Relaxed structures from a DFT study of a Si vacancy near the interface of SiO2 on the polar faces of 4H-SiC

They can include metastable forms and reference structures, such as a clean host or a free molecule. Learned potentials proposed many of the starting structures, and made any amorphous part.

A periodic cell (C91H8O63Si119, charge +1, net moment 1 μB), relaxed in r2SCAN:
281
Lattice="11.0972 0 0 -0.4268 11.089 0 -0.8096 0.6209 25.9901" pbc="T T T"
C 4.051 4.628 0.508
C 3.16 7.619 0.632
C 7.95 1.035 0.743
C 4.924 1.626 0.65
C 0.961 5.295 0.73
C 6.146 6.857 0.707
C 8.265 9.023 0.707
C 10.841 0.106 0.767
C 1.876 2.375 0.763
C 10.002 3.045 0.79
C 7.02 3.883 0.785
C 9.172 6.061 0.818
C 0.172 8.284 0.808
C 5.293 9.809 0.789
C 2.308 10.554 0.761
Si 3.618 2.891 1.232
Si 2.743 5.846 1.168
Si 5.726 5.124 1.296
Si 4.866 8.078 1.335
Si 1.885 8.812 1.341
Si 7.022 10.314 1.273
Si 1.45 0.654 1.379
Si 6.584 2.168 1.353
Si 0.594 3.572 1.381
Si 8.725 4.311 1.391
Si -0.238 6.58 1.435
Si 7.841 7.317 1.354
Si 9.971 9.494 1.378
Si 4.024 11.036 1.363
Si 9.623 1.358 1.496
C 2.738 5.835 3.132
C 6.581 2.145 3.246
C 3.61 2.89 3.171
C 5.715 5.106 3.204
C 7.859 7.314 3.244
C 4.863 8.065 3.226
C 1.892 8.798 3.237
C 7.019 10.303 3.202
C 4.024 11.028 3.249
C 1.458 0.661 3.266
C 9.588 1.38 3.336
C 0.606 3.601 3.266
C 8.721 4.351 3.268
C -0.237 6.566 3.293
C 9.985 9.515 3.266
Si 5.298 3.383 3.849
Si 2.328 4.116 3.819
Si 4.434 6.334 3.826
Si 1.481 7.064 3.846
Si 6.573 8.564 3.846
Si 6.158 0.422 3.868
Si 3.175 1.17 3.861
Si 0.197 1.887 3.919
Si 8.286 2.626 3.892
Si 10.431 4.836 3.889
Si 7.424 5.589 3.859
Si 9.564 7.798 3.891
Si 3.593 9.3 3.867
Si 0.604 10.019 3.877
Si 8.71 10.743 3.902
C 2.329 4.114 5.741
C 4.435 6.337 5.743
C 6.157 0.412 5.769
C 3.178 1.162 5.774
C 0.187 1.885 5.799
C 8.284 2.625 5.777
C 5.303 3.382 5.761
C 10.427 4.84 5.772
C 7.427 5.592 5.759
C 1.473 7.064 5.75
C 9.561 7.801 5.781
C 6.563 8.557 5.763
C 3.59 9.297 5.773
C 0.604 10.022 5.78
C 8.702 10.746 5.79
Si 1.471 0.661 6.403
Si 9.564 1.386 6.39
Si 6.575 2.135 6.386
Si 3.605 2.885 6.391
Si 0.623 3.617 6.378
Si 8.712 4.354 6.376
Si 5.719 5.115 6.379
Si 2.741 5.835 6.37
Si -0.241 6.569 6.367
Si 7.84 7.321 6.382
Si 4.854 8.057 6.384
Si 1.887 8.788 6.375
Si 9.99 9.526 6.399
Si 6.994 10.271 6.416
Si 4.033 11.015 6.407
C -0.241 6.573 8.247
C 1.473 0.662 8.298
C 9.563 1.381 8.267
C 6.572 2.129 8.275
C 3.609 2.88 8.296
C 0.627 3.613 8.261
C 8.715 4.354 8.258
C 5.715 5.133 8.28
C 2.727 5.823 8.291
C 7.828 7.335 8.27
C 4.831 8.051 8.319
C 1.871 8.794 8.285
C 9.993 9.534 8.286
C 6.988 10.267 8.321
C 4.04 11 8.323
Si 9.133 6.111 8.837
Si 7.86 0.913 8.93
Si 4.881 1.642 8.95
Si 1.903 2.395 8.924
Si 10.021 3.098 8.855
Si 6.979 3.865 8.851
Si 4.027 4.604 8.916
Si 1.013 5.329 8.901
Si 3.118 7.546 8.88
Si 0.159 8.291 8.891
Si 8.287 9.047 8.922
Si 2.328 10.519 8.911
Si -0.672 11.262 8.912
Si 6.126 6.867 8.959
Si 5.297 9.738 8.992
C 10.042 3.091 10.718
C 6.963 3.89 10.703
C 9.136 6.121 10.687
C 7.87 0.927 10.84
C 1.916 2.399 10.831
C 4.031 4.645 10.82
C 1.02 5.336 10.809
C 0.177 8.272 10.779
C 8.316 9.054 10.818
C 2.353 10.475 10.796
C -0.657 11.271 10.807
C 4.891 1.618 10.878
C 6.083 6.997 10.902
C 5.334 9.601 10.942
Si 8.723 4.357 11.119
Si 1.484 0.66 11.414
Si 5.758 5.163 11.415
Si 2.713 5.817 11.435
Si -0.287 6.55 11.412
Si 7.887 7.326 11.428
Si 1.856 8.774 11.383
Si 10.023 9.549 11.416
Si 9.588 1.422 11.467
Si 6.605 2.18 11.471
Si 3.605 2.892 11.512
Si 0.597 3.602 11.465
Si 7.044 10.274 11.478
Si 4.052 10.934 11.507
C 5.323 8.182 11.638
C 8.757 4.338 12.842
C 5.014 8.076 13.207
C 1.927 8.769 13.237
C 1.508 0.674 13.263
C 5.84 5.085 13.27
C 2.81 5.896 13.315
C -0.265 6.531 13.31
C 7.94 7.274 13.311
C 10.053 9.556 13.282
C 9.607 1.456 13.441
C 6.634 2.185 13.4
C 0.585 3.626 13.41
C 7.062 10.295 13.354
C 4.046 10.982 13.404
C 3.603 2.93 13.464
Si 7.662 5.442 13.818
Si 8.374 2.881 13.905
Si 10.213 4.79 13.87
Si 4.603 6.336 13.853
Si 1.441 7.077 13.89
Si 9.628 7.816 13.879
Si 3.626 9.203 13.947
Si 0.661 10.043 13.874
Si 6.198 0.434 13.982
Si 3.191 1.149 13.972
Si 0.25 1.87 13.999
Si 5.367 3.428 13.974
Si 2.268 4.205 14.029
Si 6.717 8.541 13.971
Si 8.767 10.785 13.959
C 8.739 4.408 15.169
H 1.296 7.183 15.333
O 4.818 6.238 15.492
O 9.57 7.953 15.506
O 0.751 10.195 15.517
O 6.062 0.441 15.589
O 2.985 1.041 15.6
O 5.524 3.68 15.595
O 2.011 4.537 15.629
O 7.018 8.575 15.607
O 3.43 8.876 15.556
O 8.778 10.524 15.587
O 0.452 1.642 15.651
Si 1.563 0.541 16.226
Si 8.515 9.015 16.16
H 8.721 4.45 16.255
Si 5.203 4.995 16.493
H 10.415 1.751 17.126
Si 2.409 5.176 17.084
O 2.454 6.791 17.069
Si 3.138 8.266 17.062
Si 6.242 0.749 17.154
O 7.458 1.799 17.305
O 3.898 4.636 17.372
O 6.288 5.356 17.626
O 8.78 8.966 17.724
O 1.644 0.429 17.825
O 4.892 1.427 17.753
O 4.59 8.194 17.75
O 6.136 10.407 17.854
O 10.014 1.516 17.972
O 2.163 9.169 17.986
O 1.516 4.611 18.304
Si 8.607 2.159 18.389
O 8.734 3.781 18.504
Si 5.612 9.077 18.628
O 8.971 6.481 18.689
Si 1.507 10.327 18.922
Si 8.412 7.982 18.953
Si 4.569 2.23 19.131
O 6.8 8.07 19.057
O 3.01 2.637 19.242
Si 5.896 5.064 19.221
O 5.517 3.499 19.334
Si 8.714 5.079 19.478
Si 1.894 3.729 19.634
O 0.103 9.968 19.628
H 4.833 5.939 19.706
O 8.144 1.466 19.778
O 4.867 9.586 19.951
O 7.233 5.244 20.114
O 0.539 3.018 20.167
O 2.524 10.681 20.15
O 4.966 1.201 20.306
O 9.076 8.569 20.287
O 9.801 4.865 20.645
Si 4.074 10.788 20.661
Si -0.977 9.685 20.805
O 2.441 4.674 20.861
Si 8.682 1.162 21.27
Si -0.502 3.6 21.282
O 9.275 10.987 21.267
O 9.548 2.463 21.718
O 1.05 6.705 21.754
O -0.214 9.038 22.081
O 7.372 0.92 22.217
Si 1.657 5.255 22.167
O 4.537 10.67 22.21
O 0.425 4.215 22.484
Si 0.193 7.641 22.761
Si 5.633 11.523 23.065
O 9.962 6.8 23.207
O 2.537 5.513 23.503
O 5.221 1.567 23.828
O 8.823 4.461 24.107
O 1.136 7.908 24.058
O 4.106 3.696 24.232
O 9.751 2.03 24.322
O 5.08 5.984 24.322
O 3.93 8.176 24.276
O 6.672 8.241 24.289
O 2.381 10.111 24.339
O 8.705 10.369 24.34
O 6.156 10.65 24.311
O -0.008 11.239 24.338
O 2.62 1.578 24.37
Si 9.583 5.879 24.473
Si 3.675 5.173 24.606
Si 4.075 2.197 24.749
Si 5.315 7.508 24.826
Si 2.435 8.555 24.769
Si 7.31 9.667 24.839
Si 1.493 11.315 24.904
Si 9.624 11.624 24.889
Si 8.786 3.121 25.048
O 7.433 2.138 25.335
O -0.102 5.658 25.291
O 8.544 6.767 25.361
H 0.986 3.006 25.657
H 6.24 4.49 25.68
H -0.658 8.858 25.702
H 4.453 10.44 25.685

A periodic cell (C91H8O63Si119, charge +1, net moment 1 μB), relaxed in r2SCAN:
281
Lattice="11.0972 0 0 -0.4268 11.089 0 -0.8096 0.6209 25.9901" pbc="T T T"
C 4.061 4.641 0.509
C 4.934 1.639 0.648
C 3.17 7.632 0.627
C 7.96 1.049 0.738
C 0.972 5.309 0.731
C 6.157 6.871 0.703
C 8.276 9.035 0.704
C 10.851 0.119 0.765
C 1.886 2.389 0.763
C 10.013 3.059 0.788
C 7.032 3.899 0.782
C 9.185 6.076 0.817
C 0.184 8.296 0.807
C 5.304 9.823 0.786
C 2.318 10.567 0.759
Si 3.627 2.905 1.232
Si 2.755 5.861 1.17
Si 6.595 2.184 1.346
Si 5.736 5.139 1.295
Si 4.876 8.092 1.331
Si 1.897 8.825 1.341
Si 7.034 10.329 1.267
Si 1.459 0.667 1.378
Si 0.606 3.587 1.382
Si 8.738 4.327 1.389
Si -0.225 6.593 1.437
Si 7.853 7.329 1.351
Si 9.983 9.507 1.376
Si 4.033 11.05 1.359
Si 9.634 1.372 1.493
C 2.752 5.854 3.135
C 6.594 2.163 3.239
C 3.62 2.907 3.168
C 5.727 5.124 3.203
C 7.874 7.328 3.24
C 4.878 8.082 3.223
C 1.907 8.812 3.237
C 7.035 10.32 3.195
C 4.035 11.044 3.245
C 1.469 0.674 3.265
C 9.604 1.397 3.332
C 0.62 3.618 3.266
C 8.735 4.367 3.266
C -0.221 6.581 3.296
C 10.002 9.527 3.265
Si 5.309 3.4 3.843
Si 2.342 4.137 3.823
Si 4.448 6.354 3.83
Si 6.591 8.58 3.835
Si 6.172 0.44 3.854
Si 3.185 1.188 3.853
Si 0.213 1.904 3.918
Si 8.3 2.643 3.886
Si 10.446 4.852 3.892
Si 7.436 5.604 3.857
Si 1.497 7.08 3.856
Si 9.579 7.81 3.893
Si 3.606 9.315 3.865
Si 0.622 10.031 3.883
Si 8.729 10.759 3.894
C 2.346 4.141 5.744
C 6.589 8.579 5.747
C 6.172 0.432 5.754
C 3.186 1.184 5.766
C 0.207 1.905 5.798
C 8.3 2.642 5.771
C 5.312 3.399 5.752
C 10.443 4.857 5.776
C 7.438 5.605 5.756
C 4.454 6.364 5.752
C 1.492 7.081 5.76
C 9.577 7.812 5.784
C 3.608 9.316 5.771
C 0.626 10.031 5.787
C 8.73 10.765 5.783
Si 1.484 0.674 6.404
Si 9.585 1.408 6.381
Si 6.588 2.157 6.371
Si 3.612 2.907 6.386
Si 0.642 3.639 6.383
Si 8.728 4.371 6.374
Si 5.728 5.129 6.377
Si 2.762 5.86 6.4
Si -0.22 6.584 6.378
Si 7.854 7.332 6.377
Si 4.887 8.092 6.38
Si 1.912 8.798 6.404
Si 10.012 9.535 6.401
Si 7.018 10.294 6.378
Si 4.041 11.04 6.377
C 1.484 0.672 8.299
C 9.588 1.405 8.258
C 6.583 2.151 8.258
C 3.61 2.898 8.29
C 0.649 3.638 8.267
C 8.728 4.369 8.256
C 5.717 5.14 8.273
C 2.765 5.864 8.311
C -0.22 6.586 8.26
C 7.836 7.339 8.269
C 4.893 8.113 8.315
C 1.923 8.791 8.313
C 10.014 9.537 8.291
C 7.033 10.31 8.29
C 4.037 11.047 8.298
Si 6.989 3.882 8.844
Si 9.149 6.123 8.838
Si 7.886 0.956 8.902
Si 4.887 1.683 8.932
Si 1.909 2.405 8.929
Si 10.042 3.121 8.854
Si 4.026 4.614 8.935
Si 1.051 5.357 8.924
Si 0.203 8.299 8.911
Si 8.298 9.048 8.898
Si 5.332 9.844 8.881
Si 2.334 10.522 8.914
Si -0.662 11.269 8.907
Si 6.123 6.863 8.952
Si 3.226 7.575 8.981
C 10.046 3.1 10.717
C 6.973 3.869 10.695
C 9.11 6.136 10.688
C 7.876 0.951 10.81
C 1.903 2.395 10.839
C 4.019 4.584 10.843
C 1.037 5.346 10.834
C 0.217 8.282 10.801
C 8.25 9.048 10.789
C 2.373 10.496 10.801
C -0.664 11.262 10.801
C 4.894 1.659 10.859
C 5.988 6.904 10.893
C 3.36 7.545 10.93
Si 8.72 4.36 11.116
Si 1.48 0.661 11.417
Si 5.736 5.083 11.42
Si -0.284 6.558 11.416
Si 7.799 7.308 11.408
Si 1.95 8.767 11.446
Si 10.013 9.534 11.405
Si 7.017 10.325 11.399
Si 9.596 1.428 11.461
Si 6.608 2.189 11.464
Si 3.586 2.888 11.521
Si 0.598 3.616 11.471
Si 2.76 5.817 11.492
Si 4.031 11.038 11.468
C 4.784 7.637 11.619
C 8.726 4.317 12.839
C 4.873 7.948 13.196
C 1.469 0.644 13.266
C 5.8 5.037 13.286
C -0.309 6.515 13.316
C 7.878 7.242 13.277
C 1.857 8.768 13.301
C 9.996 9.534 13.268
C 6.967 10.248 13.266
C 9.57 1.426 13.433
C 6.612 2.154 13.392
C 0.548 3.599 13.422
C 2.754 5.817 13.389
C 4.035 10.93 13.36
C 3.573 2.882 13.479
Si 7.617 5.41 13.812
Si 8.345 2.859 13.9
Si 10.179 4.771 13.872
Si 4.529 6.243 13.918
Si 1.396 7.044 13.919
Si 9.563 7.791 13.856
Si 6.608 8.476 13.875
Si 0.601 10.016 13.896
Si 8.7 10.748 13.907
Si 6.159 0.406 13.964
Si 3.154 1.104 13.955
Si 0.217 1.845 14.002
Si 5.337 3.381 13.989
Si 3.559 9.142 13.957
Si 2.225 4.158 14.074
C 8.703 4.387 15.166
H 1.225 7.143 15.362
O 4.798 6.159 15.545
O 9.451 7.925 15.479
O 6.879 8.542 15.519
O 0.65 10.181 15.54
O 8.63 10.486 15.53
O 6.038 0.401 15.573
O 2.972 0.946 15.581
O 5.502 3.609 15.614
O 3.416 8.85 15.579
O 0.445 1.635 15.653
O 1.97 4.444 15.686
Si 8.371 8.975 16.105
Si 1.534 0.51 16.227
H 8.68 4.426 16.252
Si 5.183 4.913 16.531
Si 6.21 0.709 17.144
H 10.416 1.761 17.128
Si 2.388 5.118 17.115
O 2.437 6.735 17.074
Si 3.109 8.216 17.073
O 7.438 1.746 17.3
O 3.875 4.565 17.41
O 4.871 1.413 17.741
O 6.273 5.285 17.655
O 8.646 8.93 17.668
O 4.553 8.136 17.776
O 1.223 11.5 17.825
O 6.07 10.361 17.851
O 9.998 1.492 17.956
O 2.13 9.127 17.989
O 1.499 4.577 18.349
Si 8.588 2.128 18.377
O 8.713 3.751 18.49
Si 5.569 9.031 18.646
O 8.937 6.457 18.676
Si 8.364 7.956 18.929
Si 1.492 10.302 18.917
Si 4.556 2.19 19.137
O 6.755 8.024 19.082
O 2.998 2.592 19.272
Si 5.887 5.014 19.253
O 5.506 3.451 19.374
Si 8.703 5.051 19.466
O 0.075 9.966 19.605
Si 1.887 3.686 19.668
H 4.827 5.892 19.738
O 8.133 1.439 19.769
O 4.835 9.531 19.976
O 7.234 5.2 20.131
O 0.535 2.97 20.201
O 9.053 8.572 20.237
O 2.502 10.643 20.156
O 4.964 1.143 20.29
O 9.809 4.842 20.617
Si 4.052 10.746 20.672
Si -0.999 9.674 20.782
O 2.438 4.631 20.893
Si 8.664 1.146 21.264
Si -0.517 3.581 21.289
O 9.26 10.972 21.266
O 9.517 2.455 21.718
O 1.056 6.689 21.754
O -0.227 9.019 22.048
O 7.353 0.903 22.205
Si 1.646 5.236 22.182
O 4.517 10.651 22.222
O 0.399 4.209 22.494
Si 0.2 7.639 22.747
Si 5.619 11.512 23.064
O 9.97 6.803 23.203
O 2.522 5.499 23.52
O 5.215 1.564 23.822
O 1.146 7.929 24.038
O 8.83 4.474 24.107
O 4.13 3.707 24.234
O 9.764 2.044 24.322
O 5.078 5.999 24.316
O 3.938 8.194 24.272
O 6.682 8.249 24.285
O 2.39 10.129 24.338
O 8.708 10.386 24.335
O 6.156 10.655 24.314
O -0.001 11.247 24.335
O 2.62 1.598 24.372
Si 9.594 5.89 24.474
Si 3.68 5.18 24.609
Si 4.081 2.208 24.747
Si 5.321 7.522 24.821
Si 2.441 8.571 24.762
Si 7.317 9.677 24.837
Si 1.499 11.331 24.904
Si 9.632 11.636 24.887
Si 8.796 3.134 25.047
O 7.442 2.152 25.33
O -0.09 5.674 25.291
O 8.558 6.782 25.36
H 0.995 3.02 25.657
H 6.252 4.51 25.677
H -0.645 8.869 25.701
H 4.461 10.454 25.683

A periodic cell (C91H8O63Si119, charge +1, net moment 1 μB), relaxed in r2SCAN:
281
Lattice="11.0972 0 0 -0.4268 11.089 0 -0.8096 0.6209 25.9901" pbc="T T T"
C 4.059 4.633 0.493
C 4.928 1.633 0.636
C 3.17 7.622 0.616
C 7.959 1.037 0.723
C 1.883 2.379 0.748
C 0.969 5.297 0.714
C 6.157 6.859 0.687
C 8.275 9.023 0.69
C 2.315 10.556 0.745
C 10.848 0.108 0.751
C 10.011 3.047 0.773
C 7.032 3.885 0.764
C 9.181 6.062 0.802
C 0.18 8.284 0.79
C 5.301 9.813 0.769
Si 3.623 2.896 1.22
Si 2.751 5.849 1.154
Si 6.593 2.171 1.333
Si 5.737 5.126 1.277
Si 7.853 7.316 1.336
Si 4.876 8.082 1.316
Si 1.893 8.814 1.326
Si 7.032 10.318 1.253
Si 4.031 11.04 1.345
Si 1.456 0.657 1.364
Si 0.603 3.575 1.37
Si 8.736 4.312 1.376
Si -0.228 6.581 1.42
Si 9.981 9.495 1.363
Si 9.631 1.361 1.482
C 2.746 5.838 3.112
C 1.465 0.665 3.249
C 6.592 2.147 3.224
C 3.617 2.895 3.152
C 5.727 5.106 3.181
C 7.875 7.314 3.221
C 4.876 8.068 3.201
C 1.9 8.801 3.217
C 9.997 9.517 3.248
C 7.032 10.309 3.178
C 4.032 11.034 3.227
C 9.599 1.384 3.321
C 0.615 3.605 3.253
C 8.733 4.351 3.253
C -0.225 6.567 3.277
Si 6.169 0.425 3.845
Si 3.181 1.175 3.841
Si 5.307 3.382 3.827
Si 2.337 4.121 3.807
Si 7.436 5.59 3.838
Si 4.445 6.334 3.8
Si 1.493 7.067 3.835
Si 6.592 8.568 3.814
Si 3.602 9.304 3.841
Si 0.207 1.892 3.909
Si 8.296 2.628 3.878
Si 10.442 4.84 3.88
Si 9.58 7.8 3.873
Si 0.615 10.023 3.864
Si 8.724 10.747 3.884
C 6.168 0.414 5.745
C 5.31 3.375 5.735
C 2.339 4.119 5.726
C 7.439 5.592 5.736
C 4.449 6.335 5.706
C 1.489 7.069 5.738
C 6.591 8.563 5.714
C 3.602 9.302 5.736
C 3.181 1.169 5.751
C 0.196 1.894 5.791
C 8.294 2.628 5.766
C 10.439 4.846 5.765
C 9.583 7.804 5.762
C 0.618 10.027 5.765
C 8.722 10.751 5.773
Si 5.725 5.107 6.341
Si 7.861 7.325 6.344
Si 4.882 8.063 6.323
Si 1.478 0.665 6.391
Si 9.574 1.392 6.38
Si 6.583 2.135 6.369
Si 3.611 2.887 6.374
Si 0.636 3.626 6.374
Si 8.723 4.359 6.365
Si 2.76 5.838 6.362
Si -0.221 6.575 6.363
Si 1.905 8.795 6.368
Si 10.009 9.527 6.389
Si 7.013 10.273 6.379
Si 4.034 11.02 6.37
C 5.72 5.112 8.234
C 7.856 7.334 8.229
C 4.883 8.06 8.202
C 1.476 0.668 8.29
C 9.569 1.389 8.264
C 6.578 2.127 8.264
C 3.613 2.879 8.285
C 0.64 3.629 8.263
C 8.725 4.359 8.252
C 2.758 5.838 8.27
C -0.219 6.581 8.251
C 1.908 8.795 8.267
C 10.012 9.532 8.284
C 7.01 10.274 8.282
C 4.033 11.012 8.277
Si 6.984 3.865 8.835
Si 9.149 6.118 8.826
Si 6.146 6.844 8.846
Si 7.863 0.91 8.914
Si 4.882 1.638 8.931
Si 1.907 2.4 8.918
Si 10.032 3.108 8.851
Si 4.031 4.604 8.905
Si 1.054 5.352 8.906
Si 3.205 7.568 8.87
Si 0.205 8.298 8.895
Si 8.296 9.044 8.895
Si 5.301 9.756 8.883
Si 2.329 10.52 8.902
Si -0.668 11.265 8.904
C 10.04 3.101 10.721
C 6.959 3.887 10.698
C 9.115 6.142 10.688
C 7.839 0.892 10.841
C 1.905 2.41 10.832
C 4.034 4.593 10.825
C 1.071 5.377 10.829
C 6.01 6.974 10.774
C 3.392 7.62 10.802
C 0.24 8.291 10.799
C 8.307 9.046 10.803
C 5.256 9.561 10.823
C 2.323 10.524 10.801
C -0.671 11.274 10.804
C 4.885 1.598 10.875
Si 8.716 4.366 11.111
C 4.888 8.044 11.069
Si 1.469 0.677 11.406
Si 5.73 5.16 11.382
Si 2.823 5.884 11.446
Si -0.27 6.574 11.399
Si 7.807 7.336 11.388
Si 1.973 8.795 11.406
Si 10.033 9.54 11.396
Si 6.977 10.208 11.444
Si 9.57 1.414 11.455
Si 6.59 2.171 11.454
Si 3.603 2.878 11.495
Si 0.611 3.636 11.457
Si 4.026 10.912 11.466
C 8.736 4.34 12.838
C 1.478 0.679 13.268
C 5.812 5.144 13.28
C -0.3 6.541 13.309
C 7.854 7.274 13.308
C 1.908 8.787 13.302
C 10.018 9.553 13.273
C 9.572 1.443 13.444
C 6.609 2.195 13.396
C 0.576 3.641 13.419
C 2.824 5.918 13.37
C 6.971 10.237 13.355
C 4.032 10.944 13.412
C 3.59 2.922 13.468
Si 7.642 5.435 13.819
Si 8.352 2.881 13.899
Si 10.194 4.795 13.866
Si 1.411 7.075 13.913
Si 9.582 7.824 13.868
Si 0.614 10.057 13.895
Si 8.72 10.763 13.947
Si 6.166 0.44 13.99
Si 3.155 1.148 13.973
Si 0.225 1.879 14.003
Si 5.339 3.444 13.977
Si 4.593 6.37 13.993
Si 2.267 4.213 14.053
Si 6.646 8.498 14.081
Si 3.483 9.281 14.145
C 8.718 4.41 15.168
H 1.263 7.157 15.36
O 9.54 7.949 15.499
O 0.677 10.21 15.54
O 6.045 0.441 15.601
O 2.965 1.008 15.601
O 5.51 3.664 15.603
O 4.804 6.202 15.612
O 8.735 10.516 15.579
O 0.442 1.662 15.661
O 2.012 4.5 15.663
O 7.006 8.556 15.691
O 3.31 8.955 15.725
Si 1.533 0.545 16.243
Si 8.52 9.017 16.189
H 8.698 4.45 16.254
Si 5.193 4.928 16.568
H 10.409 1.795 17.116
Si 2.393 5.123 17.124
O 2.428 6.742 17.123
Si 6.22 0.759 17.169
Si 3.065 8.23 17.198
O 7.456 1.785 17.316
O 3.878 4.574 17.433
O 6.282 5.288 17.693
O 8.805 8.976 17.747
O 4.887 1.48 17.754
O 4.541 8.17 17.824
O 1.23 11.498 17.837
O 6.066 10.409 17.876
O 10.018 1.537 17.961
O 2.07 9.097 18.118
O 1.486 4.554 18.329
Si 8.607 2.159 18.397
O 8.719 3.782 18.521
O 8.955 6.49 18.71
Si 5.582 9.073 18.665
Si 8.408 7.995 18.974
O 6.794 8.081 19.049
Si 1.466 10.337 18.98
Si 4.558 2.221 19.167
O 2.993 2.598 19.29
Si 5.894 5.044 19.297
O 5.488 3.491 19.441
Si 8.715 5.082 19.496
Si 1.876 3.692 19.669
O 0.046 10.041 19.669
O 8.154 1.45 19.779
H 4.846 5.945 19.763
O 4.845 9.552 20.001
O 0.527 2.979 20.212
O 7.246 5.235 20.163
O 2.501 10.68 20.193
O 4.978 1.157 20.296
O 9.049 8.589 20.315
O 9.826 4.875 20.639
Si 4.056 10.768 20.695
Si 10.086 9.707 20.85
O 2.427 4.661 20.872
Si 8.657 1.177 21.289
Si -0.513 3.603 21.306
O 9.243 11 21.33
O 9.505 2.493 21.728
O 1.046 6.709 21.746
O -0.221 9.043 22.094
O 7.338 0.942 22.213
Si 1.65 5.261 22.174
O 4.514 10.671 22.242
O 0.415 4.224 22.502
Si 0.193 7.642 22.761
Si 5.621 11.529 23.081
O 9.961 6.799 23.194
O 2.536 5.53 23.499
O 5.221 1.579 23.837
O 8.832 4.459 24.087
O 1.141 7.908 24.051
O 4.091 3.701 24.209
O 9.766 2.031 24.306
O 5.085 5.985 24.303
O 3.937 8.178 24.258
O 6.678 8.246 24.265
O 2.385 10.111 24.322
O 8.709 10.372 24.322
O 6.162 10.655 24.311
O -0.003 11.234 24.321
O 2.618 1.579 24.355
Si 9.587 5.876 24.461
Si 3.679 5.18 24.597
Si 4.066 2.208 24.744
Si 5.323 7.51 24.808
Si 2.443 8.557 24.758
Si 7.318 9.666 24.828
Si 1.497 11.314 24.891
Si 9.631 11.624 24.876
Si 8.798 3.121 25.034
O 7.447 2.137 25.316
O -0.097 5.659 25.275
O 8.545 6.762 25.344
H 0.991 3.011 25.642
H 6.256 4.493 25.659
H -0.651 8.858 25.684
H 4.458 10.445 25.667
